Relaxed surfaces of Ag (Immm)

Miller indices refer to the conventional cell with roughly a = 2.9 Å, b = 20.1 Å, c = 28.4 Å. A slab's termination, or an adsorbate's site, needn't be the most stable one. Unless it was free, the lattice is the bulk crystal's, which may come from another functional.

A (132) slab (Ag180), relaxed in r2SCAN+rVV10:
180
Lattice="17.3676 0 0 5.1006 18.0397 0 0 0 24.5723" pbc="T T F"
Ag 8.34 5.103 7.429
Ag 3.995 7.667 7.449
Ag 12.951 12.812 7.402
Ag 8.711 15.393 7.352
Ag 21.808 17.879 7.367
Ag 17.126 10.062 7.529
Ag 12.755 2.612 7.638
Ag 4.315 0.082 7.667
Ag 9.055 7.823 7.734
Ag 4.74 10.373 7.724
Ag 13.684 15.544 7.715
Ag 17.845 12.838 7.759
Ag 13.308 5.32 7.873
Ag 5.004 2.828 8.041
Ag 5.447 13.097 8.027
Ag 9.279 0.263 8.076
Ag 9.736 10.552 8.054
Ag 18.555 15.604 8.066
Ag 14.047 7.977 8.15
Ag 5.694 5.572 8.349
Ag 10.357 13.301 8.341
Ag 6.117 15.836 8.294
Ag 14.143 0.325 8.366
Ag 10.017 3.02 8.402
Ag 14.577 10.708 8.41
Ag 1.719 0.576 8.642
Ag 18.788 8.076 8.612
Ag 6.447 8.319 8.683
Ag 15.319 13.449 8.743
Ag 11.101 16.058 8.659
Ag 10.736 5.768 8.754
Ag 19.531 10.825 8.757
Ag 6.689 0.761 9.029
Ag 7.149 11.049 9.031
Ag 2.401 3.291 9.08
Ag 11.45 8.503 9.068
Ag 20.241 13.571 9.05
Ag 16.026 16.216 9.085
Ag 7.362 3.486 9.448
Ag 7.781 13.775 9.425
Ag 20.905 16.323 9.431
Ag 11.607 0.931 9.498
Ag 3.07 5.995 9.464
Ag 12.035 11.231 9.499
Ag 16.241 8.537 9.714
Ag 16.523 1.166 9.769
Ag 8.477 16.549 9.844
Ag 8.086 6.277 9.899
Ag 3.8 8.803 9.926
Ag 12.712 14.004 9.896
Ag 12.377 3.805 10.038
Ag 16.921 11.33 9.98
Ag 4.065 1.262 10.188
Ag 8.813 9.023 10.241
Ag 4.524 11.566 10.235
Ag 13.422 16.758 10.236
Ag 17.636 14.113 10.268
Ag 13.128 6.508 10.362
Ag 9.01 1.482 10.613
Ag 4.736 4.03 10.581
Ag 9.451 11.778 10.61
Ag 5.207 14.323 10.575
Ag 18.329 16.9 10.615
Ag 13.727 9.201 10.707
Ag 13.983 1.69 10.877
Ag 5.892 17.078 10.913
Ag 9.719 4.234 11.016
Ag 5.491 6.774 10.967
Ag 10.142 14.512 10.974
Ag 14.374 11.933 11.05
Ag 18.546 9.268 11.155
Ag 1.468 1.79 11.251
Ag 6.214 9.521 11.338
Ag 10.851 17.259 11.328
Ag 10.503 6.973 11.388
Ag 19.312 12.063 11.389
Ag 15.089 14.678 11.389
Ag 2.048 4.509 11.634
Ag 6.41 1.969 11.705
Ag 6.884 12.266 11.717
Ag 20.01 14.852 11.706
Ag 15.766 17.444 11.742
Ag 11.158 9.714 11.764
Ag 2.806 7.198 12.028
Ag 20.704 17.649 12.034
Ag 11.381 2.177 12.109
Ag 7.094 4.71 12.098
Ag 11.809 12.456 12.144
Ag 7.564 15.01 12.084
Ag 16.331 2.42 12.294
Ag 16.014 9.763 12.279
Ag 8.269 17.766 12.428
Ag 12.172 4.984 12.544
Ag 7.884 7.472 12.475
Ag 3.596 10.005 12.463
Ag 16.741 12.572 12.538
Ag 12.514 15.211 12.488
Ag 3.82 2.468 12.809
Ag 4.312 12.778 12.831
Ag 12.929 7.673 12.938
Ag 8.568 10.213 12.867
Ag 17.436 15.37 12.866
Ag 13.194 17.956 12.855
Ag 13.033 0.119 13.183
Ag 8.763 2.661 13.234
Ag 4.475 5.209 13.184
Ag 9.227 12.962 13.245
Ag 4.989 15.543 13.183
Ag 13.509 10.392 13.322
Ag 13.798 2.914 13.418
Ag 0.603 0.249 13.522
Ag 9.487 5.408 13.605
Ag 5.258 7.948 13.557
Ag 9.936 15.71 13.598
Ag 18.362 10.492 13.696
Ag 14.186 13.144 13.659
Ag 1.25 2.981 13.865
Ag 5.526 0.404 13.962
Ag 10.241 8.153 13.991
Ag 5.968 10.7 13.959
Ag 19.116 13.322 13.957
Ag 14.871 15.899 13.997
Ag 1.849 5.674 14.21
Ag 10.453 0.616 14.338
Ag 6.165 3.159 14.332
Ag 6.656 13.464 14.337
Ag 19.809 16.109 14.304
Ag 10.912 10.92 14.384
Ag 2.6 8.377 14.534
Ag 15.424 0.853 14.592
Ag 11.177 3.379 14.647
Ag 6.892 5.905 14.673
Ag 11.601 13.673 14.728
Ag 7.366 16.218 14.676
Ag 15.822 11.016 14.804
Ag 16.104 3.645 14.858
Ag 2.943 0.951 15.073
Ag 11.907 6.188 15.108
Ag 7.615 8.696 15.124
Ag 3.37 11.251 15.074
Ag 16.541 13.899 15.141
Ag 12.297 16.447 15.147
Ag 7.829 1.133 15.541
Ag 3.527 3.679 15.504
Ag 12.576 8.891 15.492
Ag 8.289 11.421 15.543
Ag 4.052 14.006 15.488
Ag 17.204 16.651 15.522
Ag 12.814 1.358 15.815
Ag 4.242 6.414 15.818
Ag 4.759 16.773 15.83
Ag 8.53 3.863 15.89
Ag 13.258 11.606 15.931
Ag 8.976 14.164 15.914
Ag 13.557 4.106 15.961
Ag 17.768 1.474 16.162
Ag 9.283 6.61 16.224
Ag 4.96 9.162 16.17
Ag 18.201 11.857 16.207
Ag 9.721 16.921 16.231
Ag 13.961 14.386 16.278
Ag 18.298 4.205 16.422
Ag 5.242 1.63 16.518
Ag 9.973 9.354 16.531
Ag 5.699 11.92 16.496
Ag 18.891 14.618 16.506
Ag 14.631 17.125 16.545
Ag 19.037 6.862 16.7
Ag 10.237 1.809 16.848
Ag 5.922 4.359 16.838
Ag 19.601 17.384 16.813
Ag 19.59 9.57 16.934
Ag 10.663 12.1 16.906
Ag 6.394 14.678 16.857
Ag 15.219 2.121 17.043
Ag 10.983 4.515 17.123
Ag 6.638 7.079 17.143
Ag 15.638 12.343 17.205
Ag 11.367 14.829 17.221
Ag 7.127 17.41 17.171

A (110) slab (Ag180), relaxed in r2SCAN+rVV10 with the first 76 atoms held:
180
Lattice="17.3676 0 0 -5.5787 16.4472 0 0 0 26.2492" pbc="T T F"
Ag 12.128 2.998 10.881
Ag 8.811 5.376 10.881
Ag 5.536 7.723 10.881
Ag 2.261 10.071 10.881
Ag -1.056 12.448 10.881
Ag 2.77 0.578 11.269
Ag -0.343 2.809 11.269
Ag 13.748 5.306 11.287
Ag 10.469 7.712 11.293
Ag 7.2 10.046 11.292
Ag 3.94 12.392 11.293
Ag 0.609 14.724 11.287
Ag 7.829 0.573 11.693
Ag 4.529 2.904 11.689
Ag 1.295 5.222 11.689
Ag -1.972 7.598 11.693
Ag 12.106 10.066 11.706
Ag 8.893 12.407 11.71
Ag 5.644 14.698 11.706
Ag 12.894 0.514 12.11
Ag 9.508 2.876 12.103
Ag 6.22 5.221 12.101
Ag 2.947 7.568 12.101
Ag -0.33 9.928 12.103
Ag -3.655 12.376 12.11
Ag 14.488 2.738 12.504
Ag 11.163 5.186 12.512
Ag 7.886 7.545 12.513
Ag 4.612 9.892 12.513
Ag 1.325 12.237 12.512
Ag -2.061 14.599 12.504
Ag 5.189 0.415 12.909
Ag 1.94 2.706 12.904
Ag -1.273 5.047 12.909
Ag 12.805 7.516 12.922
Ag 9.537 9.891 12.926
Ag 6.304 12.209 12.926
Ag 3.004 14.541 12.922
Ag 10.224 0.389 13.328
Ag 6.893 2.722 13.321
Ag 3.632 5.068 13.322
Ag 0.363 7.402 13.321
Ag -2.915 9.808 13.328
Ag 11.175 12.305 13.345
Ag 8.063 14.536 13.345
Ag 11.889 2.665 13.733
Ag 8.572 5.042 13.733
Ag 5.297 7.39 13.733
Ag 2.022 9.737 13.733
Ag -1.295 12.115 13.733
Ag 2.531 0.244 14.121
Ag -0.582 2.475 14.121
Ag 13.509 4.972 14.139
Ag 10.23 7.378 14.145
Ag 6.961 9.712 14.144
Ag 3.701 12.058 14.145
Ag 0.369 14.39 14.139
Ag 7.59 0.239 14.545
Ag 4.29 2.571 14.541
Ag 1.056 4.888 14.541
Ag -2.211 7.264 14.545
Ag 11.867 9.733 14.558
Ag 8.654 12.074 14.562
Ag 5.405 14.365 14.558
Ag 12.655 0.18 14.962
Ag 9.268 2.543 14.955
Ag 5.981 4.888 14.954
Ag 2.708 7.234 14.954
Ag -0.569 9.594 14.955
Ag -3.894 12.042 14.962
Ag 14.249 2.404 15.356
Ag 10.924 4.852 15.364
Ag 7.647 7.212 15.365
Ag 4.373 9.558 15.365
Ag 1.086 11.904 15.364
Ag -2.3 14.266 15.356
Ag 2.468 3.443 7.331
Ag 7.432 3.405 7.696
Ag 4.112 5.737 7.668
Ag 0.837 8.132 7.696
Ag 10.664 1.033 7.771
Ag -2.447 10.431 7.771
Ag 12.354 3.298 8.116
Ag 9.061 5.717 8.062
Ag 5.771 8.051 8.053
Ag 2.503 10.418 8.062
Ag -0.845 12.759 8.116
Ag 7.418 10.349 8.448
Ag 3.129 0.959 8.496
Ag -0.097 3.271 8.496
Ag 13.99 5.587 8.492
Ag 10.702 8.019 8.463
Ag 4.156 12.711 8.463
Ag 0.797 15.043 8.492
Ag 8.041 0.886 8.806
Ag 4.843 3.219 8.763
Ag 1.493 5.62 8.763
Ag -1.744 7.899 8.806
Ag 12.324 10.344 8.855
Ag 9.071 12.655 8.905
Ag 5.837 14.993 8.855
Ag 9.746 3.216 9.218
Ag 6.467 5.564 9.184
Ag 3.192 7.912 9.184
Ag -0.085 10.263 9.218
Ag 13.066 0.813 9.291
Ag -3.427 12.635 9.291
Ag 11.404 5.521 9.599
Ag 8.128 7.883 9.595
Ag 4.855 10.229 9.595
Ag 1.565 12.573 9.599
Ag 14.726 3.052 9.654
Ag -1.84 14.926 9.654
Ag 5.454 0.755 10.022
Ag -1.037 5.407 10.022
Ag 13.056 7.828 9.989
Ag 9.777 10.203 10.004
Ag 6.522 12.536 10.004
Ag 3.219 14.878 9.989
Ag 2.2 3.07 10.064
Ag 10.431 0.706 10.506
Ag 7.126 3.055 10.475
Ag 3.875 5.406 10.47
Ag 0.604 7.729 10.475
Ag -2.681 10.105 10.506
Ag 11.403 12.557 10.473
Ag 8.229 14.832 10.473
Ag 4.986 0.1 15.741
Ag -1.507 4.754 15.741
Ag 1.724 2.406 15.779
Ag 12.565 7.201 15.76
Ag 9.295 9.538 15.773
Ag 6.046 11.866 15.773
Ag 2.783 14.212 15.76
Ag 9.984 0.053 16.227
Ag 6.654 2.386 16.248
Ag 3.395 4.736 16.236
Ag 0.122 7.067 16.248
Ag -3.157 9.472 16.227
Ag 10.924 11.946 16.162
Ag 7.804 14.182 16.162
Ag 11.643 2.33 16.63
Ag 8.322 4.704 16.649
Ag 1.781 9.392 16.649
Ag -1.534 11.774 16.63
Ag 5.052 7.049 16.656
Ag 2.385 0.01 16.964
Ag -0.757 2.262 16.964
Ag 13.265 4.651 17.021
Ag 0.144 14.057 17.021
Ag 9.984 7.023 17.053
Ag 6.706 9.355 17.068
Ag 3.444 11.711 17.053
Ag 4.061 2.285 17.416
Ag 0.86 4.579 17.416
Ag 14.931 6.981 17.432
Ag 8.376 11.685 17.417
Ag 1.815 16.382 17.432
Ag 11.681 9.353 17.465
Ag 5.106 14.066 17.465
Ag 13.25 11.716 17.745
Ag 6.839 16.311 17.745
Ag 9.046 2.223 17.762
Ag 5.749 4.568 17.79
Ag 2.479 6.912 17.79
Ag -0.801 9.28 17.762
Ag 14.025 2.129 18.087
Ag -2.489 13.966 18.087
Ag 10.686 4.515 18.166
Ag 7.411 6.873 18.195
Ag 4.129 9.226 18.195
Ag 0.844 11.57 18.166
Ag 15.621 4.449 18.475
Ag 12.34 6.823 18.522
Ag 2.498 13.878 18.522
Ag -0.805 16.222 18.475
Ag 9.071 9.19 18.581
Ag 5.789 11.543 18.581
Ag 10.687 11.514 18.885
Ag 7.471 13.819 18.885

A (121) slab (Ag180), relaxed in r2SCAN+rVV10 with the first 102 atoms held:
180
Lattice="17.3676 0 0 5.3397 17.0213 0 0 0 29.061" pbc="T T F"
Ag 9.985 1.549 11.58
Ag 9.041 6.397 11.585
Ag 17.207 8.759 11.602
Ag 8.047 11.288 11.574
Ag 16.264 13.706 11.579
Ag 7.04 16.216 11.55
Ag 21.195 13.909 11.947
Ag 5.709 4.097 11.969
Ag 13.994 6.452 11.999
Ag 4.77 8.962 11.97
Ag 12.987 11.38 11.975
Ag 11.993 16.271 11.964
Ag 2.292 1.826 12.338
Ag 10.745 4.193 12.378
Ag 18.813 6.55 12.388
Ag 9.713 9.066 12.369
Ag 17.906 11.477 12.373
Ag 8.733 13.958 12.358
Ag 16.99 16.396 12.361
Ag 5.464 11.657 12.748
Ag 21.886 16.648 12.712
Ag 7.351 1.902 12.755
Ag 6.426 6.754 12.76
Ag 14.638 9.136 12.775
Ag 13.673 14.052 12.759
Ag 3.04 4.424 13.149
Ag 18.61 14.189 13.147
Ag 9.391 16.624 13.141
Ag 12.416 2.03 13.156
Ag 11.404 6.851 13.164
Ag 19.553 9.286 13.158
Ag 10.397 11.737 13.153
Ag 7.122 9.423 13.546
Ag 6.157 14.339 13.53
Ag 14.369 16.721 13.545
Ag 8.105 4.552 13.551
Ag 16.276 6.827 13.593
Ag 15.331 11.818 13.557
Ag 4.711 2.261 13.927
Ag 3.805 7.079 13.944
Ag 12.062 9.517 13.947
Ag 20.257 11.997 13.932
Ag 11.082 14.408 13.936
Ag 19.349 16.924 13.917
Ag 13.163 4.628 13.967
Ag 1.462 0.001 14.306
Ag 9.746 2.356 14.336
Ag 8.802 7.204 14.341
Ag 7.808 12.095 14.33
Ag 16.025 14.512 14.335
Ag 16.968 9.566 14.358
Ag 6.415 0.056 14.72
Ag 5.47 4.904 14.725
Ag 4.531 9.769 14.726
Ag 12.748 12.186 14.731
Ag 20.956 14.715 14.703
Ag 13.755 7.259 14.755
Ag 11.411 0.181 15.117
Ag 2.053 2.632 15.094
Ag 10.506 4.999 15.134
Ag 18.574 7.357 15.144
Ag 9.474 9.873 15.125
Ag 17.667 12.284 15.129
Ag 8.494 14.764 15.114
Ag 16.308 0.433 15.468
Ag 7.111 2.708 15.51
Ag 6.187 7.56 15.516
Ag 14.399 9.942 15.531
Ag 5.225 12.463 15.504
Ag 13.434 14.858 15.515
Ag 3.812 0.409 15.897
Ag 12.177 2.836 15.912
Ag 2.801 5.23 15.905
Ag 11.165 7.657 15.92
Ag 19.314 10.093 15.914
Ag 10.158 12.544 15.908
Ag 18.371 14.995 15.903
Ag 8.79 0.506 16.301
Ag 7.866 5.358 16.306
Ag 16.037 7.634 16.349
Ag 6.883 10.23 16.302
Ag 15.092 12.625 16.313
Ag 5.918 15.145 16.286
Ag 13.771 0.71 16.673
Ag 4.472 3.067 16.683
Ag 12.924 5.434 16.723
Ag 3.566 7.886 16.7
Ag 11.823 10.324 16.703
Ag 20.018 12.804 16.687
Ag 10.843 15.215 16.692
Ag 1.223 0.808 17.062
Ag 9.507 3.163 17.091
Ag 8.563 8.011 17.097
Ag 16.729 10.373 17.114
Ag 7.569 12.902 17.085
Ag 15.786 15.319 17.091
Ag 6.176 0.863 17.476
Ag 5.231 5.711 17.481
Ag 13.516 8.065 17.511
Ag 4.292 10.576 17.482
Ag 12.509 12.993 17.487
Ag 20.717 15.522 17.459
Ag 5.008 14.847 7.487
Ag 8.566 2.956 8.229
Ag 6.667 12.692 8.152
Ag 19.813 15.272 8.593
Ag 10.211 0.768 8.943
Ag 9.258 5.623 8.923
Ag 8.303 10.492 8.906
Ag 7.367 15.364 8.877
Ag 21.369 12.989 9.221
Ag 5.965 3.28 9.282
Ag 4.981 8.14 9.33
Ag 10.978 3.448 9.601
Ag 9.966 8.277 9.645
Ag 9.049 13.145 9.606
Ag 2.693 0.97 9.668
Ag 17.218 15.63 9.667
Ag 18.139 10.691 9.751
Ag 5.665 10.793 9.949
Ag 7.574 1.021 9.993
Ag 6.627 5.945 9.97
Ag 22.138 15.871 10.018
Ag 12.616 1.267 10.407
Ag 3.375 3.615 10.444
Ag 11.666 6.1 10.38
Ag 19.771 8.48 10.446
Ag 10.682 10.932 10.391
Ag 18.79 13.369 10.373
Ag 9.709 15.789 10.368
Ag 7.368 8.577 10.731
Ag 8.316 3.758 10.83
Ag 6.381 13.503 10.797
Ag 14.578 15.858 10.783
Ag 15.56 11.011 10.863
Ag 4.998 1.416 11.143
Ag 13.264 3.883 11.207
Ag 4.006 6.253 11.156
Ag 12.355 8.729 11.161
Ag 20.507 11.182 11.151
Ag 11.374 13.606 11.159
Ag 19.575 16.157 11.21
Ag 11.212 1.005 17.894
Ag 1.947 3.385 17.86
Ag 10.171 5.81 17.896
Ag 18.353 8.106 17.856
Ag 9.206 10.659 17.939
Ag 17.413 13.098 17.911
Ag 8.204 15.548 17.897
Ag 5.951 8.355 18.245
Ag 5 13.281 18.238
Ag 13.198 15.658 18.234
Ag 6.936 3.555 18.268
Ag 14.173 10.785 18.268
Ag 11.835 3.649 18.581
Ag 2.678 6.002 18.643
Ag 18.133 15.797 18.618
Ag 3.542 1.154 18.679
Ag 10.864 8.479 18.678
Ag 19.123 10.923 18.69
Ag 9.864 13.326 18.686
Ag 15.789 8.429 19.039
Ag 6.613 11.039 18.955
Ag 8.612 1.38 19.052
Ag 14.9 13.495 19.13
Ag 19.775 13.599 19.315
Ag 4.324 3.802 19.367
Ag 12.509 6.282 19.366
Ag 3.338 8.667 19.36
Ag 10.542 15.974 19.443
Ag 11.524 11.137 19.463
Ag 16.555 11.296 19.849
Ag 15.552 16.165 19.758
Ag 5.961 1.633 20.115
Ag 13.196 8.91 20.187
Ag 12.257 13.792 20.19
Ag 18.117 9.011 20.463
Ag 12.945 16.468 20.824
Ag 13.899 11.588 20.921
Ag 15.555 9.429 21.581
